Relaxed surfaces of Ba2CoMoO6 (Fm-3m)

Miller indices refer to the conventional cell with roughly a = 8.1 Å. A slab's termination, or an adsorbate's site, needn't be the most stable one. Unless it was free, the lattice is the bulk crystal's, which may come from another functional.

A (111) slab with O2H added as an adsorbate (8 Ba, 4 Co, 1 H, 4 Mo and 26 O atoms, net moment 1 μB), relaxed in r2SCAN+U with the first 11 atoms held:
43
Lattice="5.7347 0 0 0.0159 9.9236 0 0 0 25.1537" pbc="T T F"
Co 0.021 6.617 7.258
O 0.013 8.401 7.732
Ba 0.007 3.246 7.833
O 4.239 5.742 7.77
O 1.543 5.753 7.761
O 1.352 0.804 7.928
O 2.883 3.442 7.909
Ba 2.877 8.365 7.942
O 4.368 0.815 7.952
Mo 5.734 0.073 8.872
Mo 2.883 4.909 8.959
O 0.014 1.6 10.1
Ba 2.865 1.61 10.149
O 1.5 4.222 10.055
O 4.265 4.225 10.059
O 2.883 6.618 10.064
O 1.392 9.078 10.051
O 4.379 9.072 10.05
Ba 0.016 6.65 10.348
Co 2.884 8.29 11.347
Co 0.016 3.298 11.356
O 2.875 9.808 12.367
Ba 0.02 9.875 12.359
O 0.019 4.979 12.549
Ba 2.9 4.983 12.527
O 1.42 7.382 12.525
O 4.357 7.385 12.53
O 1.516 2.383 12.573
O 4.214 2.388 12.555
Mo 2.879 1.697 13.749
Mo 0.031 6.554 13.789
O 4.209 0.689 14.618
O 1.522 0.727 14.672
O 1.384 5.787 14.705
O 4.415 5.793 14.711
Ba 2.898 8.158 14.744
O 2.897 3.1 14.824
O 0.04 8.161 14.788
Ba 0.039 3.379 14.912
Co 0.001 0.004 15.64
O 5.087 1.898 17.269
O 5.472 0.478 17.415
H 4.129 1.832 17.377

A (111) slab with O2H added as an adsorbate (8 Ba, 4 Co, 1 H, 4 Mo and 26 O atoms, net moment 1 μB), relaxed in r2SCAN+U with the first 11 atoms held:
43
Lattice="5.7347 0 0 0.0159 9.9236 0 0 0 25.1537" pbc="T T F"
Co 0.021 6.617 7.258
O 0.013 8.401 7.732
Ba 0.007 3.246 7.833
O 4.239 5.742 7.77
O 1.543 5.753 7.761
O 1.352 0.804 7.928
O 2.883 3.442 7.909
Ba 2.877 8.365 7.942
O 4.368 0.815 7.952
Mo 5.734 0.073 8.872
Mo 2.883 4.909 8.959
O 2.876 6.552 10.044
O 4.397 9.075 10.035
O 0.003 1.614 10.12
Ba 2.862 1.63 10.104
O 1.495 4.198 10.057
O 4.269 4.199 10.07
O 1.388 9.099 10.053
Ba 0.017 6.678 10.339
Co 0.02 3.326 11.349
Co 2.893 8.289 11.325
Ba 0.023 9.883 12.326
O 2.955 0.141 12.417
Ba 2.883 5.006 12.509
O 0.046 5.06 12.518
O 1.513 2.466 12.647
O 4.381 7.443 12.598
O 1.379 7.477 12.62
O 4.243 2.555 12.739
Mo 2.889 1.618 13.671
Mo 0.026 6.559 13.767
O 1.538 0.389 14.502
O 4.26 0.672 14.727
O 1.374 5.806 14.716
O 4.409 5.754 14.689
Ba 2.924 8.108 14.824
Ba 5.712 3.389 14.93
O 5.685 8.166 14.971
O 2.639 2.757 15.074
Co 0.107 9.921 15.526
H 2.143 1.798 16.532
O 0.32 1.302 16.751
O 1.673 1.241 17.208

A (111) slab with O2H added as an adsorbate (8 Ba, 4 Co, 1 H, 4 Mo and 26 O atoms, net moment 1 μB), relaxed in r2SCAN+U with the first 11 atoms held:
43
Lattice="5.7347 0 0 0.0159 9.9236 0 0 0 25.1537" pbc="T T F"
Co 0.021 6.617 7.258
O 0.013 8.401 7.732
Ba 0.007 3.246 7.833
O 4.239 5.742 7.77
O 1.543 5.753 7.761
O 1.352 0.804 7.928
O 2.883 3.442 7.909
Ba 2.877 8.365 7.942
O 4.368 0.815 7.952
Mo 5.734 0.073 8.872
Mo 2.883 4.909 8.959
O 2.881 6.562 10.017
O 0.012 1.621 10.103
Ba 2.872 1.624 10.1
O 1.49 4.211 10.056
O 4.262 4.199 10.067
O 1.388 9.119 10.073
O 4.387 9.105 10.063
Ba 0.021 6.661 10.34
Co 5.725 3.329 11.322
Co 2.89 8.269 11.323
Ba 5.744 9.873 12.349
Ba 2.878 5.029 12.532
O 4.385 7.425 12.547
O 2.919 0.071 12.634
O 4.268 2.409 12.613
O 1.514 2.475 12.566
O 5.738 5.007 12.555
O 1.396 7.43 12.563
Mo 2.822 1.72 13.646
Mo 5.738 6.594 13.771
O 1.433 0.872 14.741
O 1.349 5.832 14.71
O 4.383 5.849 14.711
O 2.945 3.094 14.807
Ba 2.863 8.181 14.799
O 5.74 8.234 14.807
O 4.27 0.781 14.923
Ba 5.714 3.417 14.853
Co 5.723 0.031 15.615
O 1.719 9.114 17.42
O 0.456 9.835 17.396
H 2.281 9.747 17.888

A (111) slab with O2H added as an adsorbate (8 Ba, 4 Co, 1 H, 4 Mo and 26 O atoms, net moment 1 μB), relaxed in r2SCAN+U with the first 11 atoms held:
43
Lattice="5.7347 0 0 0.0159 9.9236 0 0 0 25.1537" pbc="T T F"
Co 0.021 6.617 7.258
O 0.013 8.401 7.732
Ba 0.007 3.246 7.833
O 4.239 5.742 7.77
O 1.543 5.753 7.761
O 1.352 0.804 7.928
O 2.883 3.442 7.909
Ba 2.877 8.365 7.942
O 4.368 0.815 7.952
Mo 5.734 0.073 8.872
Mo 2.883 4.909 8.959
O 1.479 4.219 10.044
O 2.884 6.562 10.017
O 0.008 1.621 10.101
Ba 2.872 1.626 10.086
O 4.255 4.193 10.077
O 1.388 9.121 10.077
O 4.384 9.105 10.061
Ba 0.023 6.662 10.341
Co 5.73 3.335 11.322
Co 2.892 8.27 11.328
Ba 5.736 9.87 12.347
O 1.573 2.52 12.491
Ba 2.882 5.042 12.538
O 4.394 7.436 12.549
O 5.734 5.019 12.56
O 1.404 7.429 12.567
O 2.931 0.074 12.656
O 4.314 2.388 12.662
Mo 2.801 1.735 13.625
Mo 5.743 6.6 13.773
O 1.316 0.96 14.635
O 1.343 5.823 14.719
O 4.379 5.868 14.715
O 2.941 3.092 14.81
O 0.027 8.244 14.82
Ba 2.863 8.155 14.828
Ba 5.683 3.429 14.903
O 4.164 0.741 15.044
Co 5.697 0.049 15.623
H 2.484 0.636 16.621
O 2.155 9.782 17.098
O 0.743 0.2 17.281

A (111) slab with O2H added as an adsorbate (8 Ba, 4 Co, 1 H, 4 Mo and 26 O atoms, net moment 3 μB), relaxed in r2SCAN+U with the first 11 atoms held:
43
Lattice="5.7347 0 0 0.0159 9.9236 0 0 0 25.1537" pbc="T T F"
Co 0.021 6.617 7.258
O 0.013 8.401 7.732
Ba 0.007 3.246 7.833
O 4.239 5.742 7.77
O 1.543 5.753 7.761
O 1.352 0.804 7.928
O 2.883 3.442 7.909
Ba 2.877 8.365 7.942
O 4.368 0.815 7.952
Mo 5.734 0.073 8.872
Mo 2.883 4.909 8.959
O 1.492 4.224 10.041
O 4.27 4.223 10.049
O 0.018 1.575 10.085
O 2.886 6.616 10.061
O 1.445 9.066 10.074
O 4.338 9.066 10.072
Ba 2.865 1.608 10.167
Ba 0.014 6.676 10.322
Co 0.018 3.323 11.338
Co 2.885 8.282 11.287
Ba 0.02 9.909 12.347
O 4.29 7.483 12.446
O 2.874 9.902 12.385
O 4.237 2.443 12.509
O 1.506 2.455 12.518
Ba 2.899 5.015 12.502
O 0.015 5.08 12.504
O 1.468 7.471 12.45
Mo 2.879 1.7 13.674
Mo 0.035 6.61 13.742
O 4.224 0.782 14.637
O 1.503 0.818 14.652
O 2.894 3.151 14.716
O 1.372 5.87 14.666
O 4.417 5.889 14.664
O 0.039 8.244 14.693
Ba 2.898 8.263 14.657
Ba 0.03 3.369 14.848
Co 0.004 0.063 15.633
O 5.352 1.911 17.329
O 5.621 0.46 17.442
H 4.437 1.936 17.642

A (111) slab with O2H added as an adsorbate (8 Ba, 4 Co, 1 H, 4 Mo and 26 O atoms, net moment 1 μB), relaxed in r2SCAN+U with the first 11 atoms held:
43
Lattice="5.7347 0 0 0.0159 9.9236 0 0 0 25.1537" pbc="T T F"
Co 0.021 6.617 7.258
O 0.013 8.401 7.732
Ba 0.007 3.246 7.833
O 4.239 5.742 7.77
O 1.543 5.753 7.761
O 1.352 0.804 7.928
O 2.883 3.442 7.909
Ba 2.877 8.365 7.942
O 4.368 0.815 7.952
Mo 5.734 0.073 8.872
Mo 2.883 4.909 8.959
O 1.495 4.218 10.048
O 4.483 9.063 10.037
O 0.037 1.576 10.099
O 4.267 4.218 10.06
O 2.875 6.609 10.058
O 1.524 9.048 10.088
Ba 2.856 1.607 10.169
Ba 5.715 6.634 10.374
Co 2.869 8.269 11.279
Co 5.729 3.288 11.362
O 4.093 7.454 12.428
O 2.822 9.857 12.398
Ba 5.719 9.857 12.368
O 1.463 2.39 12.545
O 4.189 2.385 12.527
Ba 2.876 4.952 12.527
O 5.706 4.99 12.584
O 1.213 7.363 12.594
Mo 2.833 1.64 13.696
Mo 0.05 6.503 13.871
O 4.189 0.717 14.646
O 4.281 5.832 14.624
O 1.462 0.736 14.675
Ba 2.888 8.2 14.709
O 2.844 3.076 14.753
O 1.304 5.735 14.843
O 5.675 8.138 14.812
Ba 5.698 3.267 14.892
Co 5.715 9.913 15.667
O 5.245 1.843 17.362
O 5.531 0.395 17.472
H 4.32 1.852 17.64

A (111) slab with O2H added as an adsorbate (8 Ba, 4 Co, 1 H, 4 Mo and 26 O atoms, net moment 1 μB), relaxed in r2SCAN+U with the first 11 atoms held:
43
Lattice="5.7347 0 0 0.0159 9.9236 0 0 0 25.1537" pbc="T T F"
Co 0.021 6.617 7.258
O 0.013 8.401 7.732
Ba 0.007 3.246 7.833
O 4.239 5.742 7.77
O 1.543 5.753 7.761
O 1.352 0.804 7.928
O 2.883 3.442 7.909
Ba 2.877 8.365 7.942
O 4.368 0.815 7.952
Mo 5.734 0.073 8.872
Mo 2.883 4.909 8.959
O 2.901 6.578 10.02
O 5.73 1.575 10.096
O 1.49 4.217 10.055
O 4.273 4.211 10.056
O 1.349 9.085 10.06
O 4.28 9.053 10.099
Ba 2.866 1.641 10.171
Ba 0.021 6.655 10.344
Co 2.881 8.306 11.332
Co 0.022 3.331 11.357
Ba 0.023 0.024 12.383
O 1.614 7.521 12.417
O 2.903 0.085 12.452
O 4.273 2.476 12.547
Ba 2.894 4.982 12.535
O 1.52 2.486 12.556
O 0.032 5.098 12.568
O 4.464 7.464 12.565
Mo 2.91 1.709 13.703
Mo 5.715 6.591 13.84
O 1.463 5.933 14.629
O 1.524 0.844 14.703
O 4.255 0.805 14.691
O 2.926 3.18 14.741
O 0.099 8.25 14.749
Ba 2.887 8.287 14.74
O 4.453 5.859 14.827
Ba 0.075 3.335 14.889
Co 0.03 0.07 15.683
O 5.391 1.863 17.388
O 5.628 0.403 17.505
H 4.463 1.904 17.662

A (111) slab with O2H added as an adsorbate (8 Ba, 4 Co, 1 H, 4 Mo and 26 O atoms, net moment 3 μB), relaxed in r2SCAN+U with the first 11 atoms held:
43
Lattice="5.7347 0 0 0.0159 9.9236 0 0 0 25.1537" pbc="T T F"
Co 0.021 6.617 7.258
O 0.013 8.401 7.732
Ba 0.007 3.246 7.833
O 4.239 5.742 7.77
O 1.543 5.753 7.761
O 1.352 0.804 7.928
O 2.883 3.442 7.909
Ba 2.877 8.365 7.942
O 4.368 0.815 7.952
Mo 5.734 0.073 8.872
Mo 2.883 4.909 8.959
O 1.393 9.076 10.047
O 4.382 9.066 10.041
O 0.013 1.602 10.099
Ba 2.868 1.608 10.143
O 1.5 4.228 10.057
O 4.263 4.227 10.065
O 2.886 6.621 10.069
Ba 0.019 6.654 10.347
Co 2.891 8.285 11.333
Co 0.019 3.298 11.369
O 2.897 9.815 12.346
Ba 0.023 9.87 12.359
Ba 2.898 4.977 12.544
O 1.424 7.385 12.522
O 4.353 7.38 12.52
O 1.52 2.37 12.553
O 4.229 2.379 12.57
O 0.025 4.999 12.565
Mo 2.876 1.69 13.729
Mo 0.03 6.562 13.79
O 1.54 0.67 14.623
O 4.176 0.689 14.674
O 1.382 5.826 14.726
O 4.414 5.82 14.72
Ba 2.897 8.159 14.714
O 2.856 3.091 14.81
O 0.025 8.217 14.763
Ba 0.051 3.379 15.015
Co 0.025 0.041 15.598
H 3.844 1.664 16.585
O 5.7 1.258 16.969
O 4.528 2.137 17.09

A (111) slab with O2H added as an adsorbate (8 Ba, 4 Co, 1 H, 4 Mo and 26 O atoms, net moment 1 μB), relaxed in r2SCAN+U with the first 11 atoms held:
43
Lattice="5.7347 0 0 0.0159 9.9236 0 0 0 25.1537" pbc="T T F"
Co 0.021 6.617 7.258
O 0.013 8.401 7.732
Ba 0.007 3.246 7.833
O 4.239 5.742 7.77
O 1.543 5.753 7.761
O 1.352 0.804 7.928
O 2.883 3.442 7.909
Ba 2.877 8.365 7.942
O 4.368 0.815 7.952
Mo 5.734 0.073 8.872
Mo 2.883 4.909 8.959
O 2.897 6.578 10.018
O 5.728 1.57 10.098
O 1.488 4.215 10.054
O 4.272 4.212 10.058
O 4.283 9.049 10.098
O 1.354 9.085 10.061
Ba 2.867 1.645 10.171
Ba 0.022 6.652 10.351
Co 2.874 8.316 11.323
Co 0.025 3.331 11.361
Ba 0.024 0.023 12.387
O 2.907 0.083 12.448
O 1.625 7.52 12.42
O 1.526 2.485 12.547
O 4.277 2.476 12.55
Ba 2.893 4.99 12.537
O 0.03 5.092 12.576
O 4.48 7.463 12.571
Mo 2.91 1.713 13.701
Mo 5.714 6.59 13.848
O 1.468 5.932 14.627
O 1.523 0.843 14.693
O 4.252 0.806 14.694
O 2.919 3.182 14.738
Ba 2.886 8.292 14.74
O 4.455 5.858 14.837
O 0.102 8.246 14.759
Ba 0.074 3.34 14.895
Co 0.031 0.074 15.683
O 5.451 1.881 17.413
O 5.669 0.419 17.504
H 4.553 1.934 17.764

A (111) slab with O2H added as an adsorbate (8 Ba, 4 Co, 1 H, 4 Mo and 26 O atoms, net moment 1 μB), relaxed in r2SCAN+U with the first 11 atoms held:
43
Lattice="5.7347 0 0 0.0159 9.9236 0 0 0 25.1537" pbc="T T F"
Co 0.021 6.617 7.258
O 0.013 8.401 7.732
Ba 0.007 3.246 7.833
O 4.239 5.742 7.77
O 1.543 5.753 7.761
O 1.352 0.804 7.928
O 2.883 3.442 7.909
Ba 2.877 8.365 7.942
O 4.368 0.815 7.952
Mo 5.734 0.073 8.872
Mo 2.883 4.909 8.959
O 2.886 6.557 10.035
O 0.018 1.612 10.105
Ba 2.864 1.623 10.109
O 1.496 4.207 10.062
O 4.273 4.204 10.063
O 1.381 9.095 10.054
O 4.387 9.1 10.061
Ba 0.014 6.682 10.332
Co 0.014 3.309 11.325
Co 2.879 8.283 11.324
Ba 0.022 9.897 12.344
O 2.82 0.09 12.531
O 0.008 5.035 12.541
Ba 2.893 4.99 12.535
O 1.497 2.485 12.615
O 4.24 2.462 12.575
O 1.382 7.445 12.589
O 4.393 7.466 12.601
Mo 2.891 1.688 13.648
Mo 0.018 6.527 13.743
O 4.241 0.7 14.682
O 1.374 5.832 14.718
O 4.402 5.834 14.717
O 1.467 0.796 14.792
Ba 2.886 8.176 14.756
O 2.926 3.031 14.86
O 0.03 8.207 14.931
Ba 0.083 3.366 14.971
Co 0.017 9.902 15.559
H 3.944 1.715 16.781
O 4.81 1.892 17.188
O 5.382 0.56 17.276

A (111) slab (8 Ba, 4 Co, 4 Mo and 24 O atoms), relaxed in r2SCAN+U with the first 11 atoms held:
40
Lattice="5.7347 0 0 0.0159 9.9236 0 0 0 25.1537" pbc="T T F"
Co 0.021 6.617 7.258
O 0.013 8.401 7.732
Ba 0.007 3.246 7.833
O 4.239 5.742 7.77
O 1.543 5.753 7.761
O 1.352 0.804 7.928
O 2.883 3.442 7.909
Ba 2.877 8.365 7.942
O 4.368 0.815 7.952
Mo 5.734 0.073 8.872
Mo 2.883 4.909 8.959
O 2.883 6.562 10.023
O 0.012 1.616 10.101
Ba 2.868 1.629 10.122
O 1.494 4.207 10.059
O 4.269 4.202 10.064
O 1.385 9.112 10.071
O 4.387 9.105 10.069
Ba 0.019 6.662 10.351
Co 0.011 3.317 11.329
Co 2.885 8.277 11.328
Ba 0.016 9.89 12.306
Ba 2.888 5.007 12.531
O 2.873 0.067 12.631
O 1.492 2.428 12.588
O 4.268 2.419 12.599
O 0.014 5.014 12.556
O 1.392 7.44 12.583
O 4.392 7.448 12.589
Mo 2.871 1.721 13.692
Mo 0.019 6.562 13.79
O 1.381 5.823 14.716
O 4.397 5.817 14.719
Ba 2.887 8.192 14.715
O 2.9 3.181 14.75
Ba 0.008 3.388 14.822
O 1.519 0.89 14.881
O 4.207 0.859 14.899
O 0.024 8.155 14.92
Co 0.005 0.021 15.399
